Relaxed crystal structures

OsSi2 (Cmce), relaxed in r2SCAN:
{"group": "Cmce", "cell": {"a": 10.171, "b": 8.105, "c": 8.22}, "sites": [["Os", "8d", 0.2156, 0, 0], ["Os", "8f", 0, 0.189, 0.1829], ["Si", "16g", 0.127, 0.0519, 0.7247], ["Si", "16g", 0.1279, 0.2225, 0.4423]]}

RuOsSi4 (Cmce), relaxed in r2SCAN:
{"group": "Cmce", "cell": {"a": 10.141, "b": 8.09, "c": 8.197}, "sites": [["Ru", "8d", 0.2147, 0, 0], ["Os", "8f", 0, 0.1889, 0.1835], ["Si", "16g", 0.1277, 0.0513, 0.7246], ["Si", "16g", 0.1284, 0.2225, 0.444]]}

IrAlSi (Cmce), relaxed in r2SCAN:
{"group": "Cmce", "cell": {"a": 10.37, "b": 8.287, "c": 8.299}, "sites": [["Ir", "8d", 0.2131, 0, 0], ["Ir", "8f", 0, 0.1899, 0.1892], ["Si", "16g", 0.127, 0.0494, 0.7267], ["Al", "16g", 0.1292, 0.2207, 0.4456]]}

IrAlSi (Aea2), relaxed in r2SCAN:
{"group": "Aea2", "cell": {"a": 8.297, "b": 8.267, "c": 10.368}, "sites": [["Ir", "4a", 0, 0, 0.213], ["Ir", "4a", 0, 0, 0.7878], ["Ir", "8b", 0.1849, 0.1888, 0.0008], ["Si", "8b", 0.726, 0.0485, 0.1281], ["Al", "8b", 0.4435, 0.2206, 0.1295], ["Al", "8b", 0.7201, 0.0513, 0.8748], ["Si", "8b", 0.447, 0.2262, 0.8716]]}

CoAlSi (Aea2), relaxed in r2SCAN:
{"group": "Aea2", "cell": {"a": 7.887, "b": 7.908, "c": 10.089}, "sites": [["Co", "4a", 0, 0, 0.213], ["Co", "4a", 0, 0, 0.784], ["Co", "8b", 0.1919, 0.1941, -0.0014], ["Si", "8b", 0.7307, 0.0404, 0.1254], ["Al", "8b", 0.453, 0.2234, 0.1274], ["Al", "8b", 0.7208, 0.0431, 0.873], ["Si", "8b", 0.4554, 0.2327, 0.871]]}

OsIrAlSi3 (Aea2), relaxed in r2SCAN:
{"group": "Aea2", "cell": {"a": 8.267, "b": 8.151, "c": 10.335}, "sites": [["Os", "4a", 0, 0, 0.214], ["Os", "4a", 0, 0, 0.7844], ["Ir", "8b", 0.1819, 0.1908, 0.0081], ["Si", "8b", 0.7251, 0.049, 0.1327], ["Si", "8b", 0.4427, 0.2236, 0.1325], ["Al", "8b", 0.7205, 0.0498, 0.8777], ["Si", "8b", 0.4459, 0.2246, 0.873]]}

OsGeSi (Cmce), relaxed in r2SCAN:
{"group": "Cmce", "cell": {"a": 10.388, "b": 8.235, "c": 8.408}, "sites": [["Os", "8d", 0.2155, 0, 0], ["Os", "8f", 0, 0.1895, 0.1817], ["Si", "16g", 0.1269, 0.0495, 0.7277], ["Ge", "16g", 0.1281, 0.2217, 0.4408]]}

FeRuSi4 (Cmce), relaxed in r2SCAN:
{"group": "Cmce", "cell": {"a": 9.995, "b": 7.894, "c": 7.952}, "sites": [["Fe", "8d", 0.2159, 0, 0], ["Ru", "8f", 0, 0.1894, 0.1832], ["Si", "16g", 0.1307, 0.0475, 0.725], ["Si", "16g", 0.1333, 0.2242, 0.4472]]}
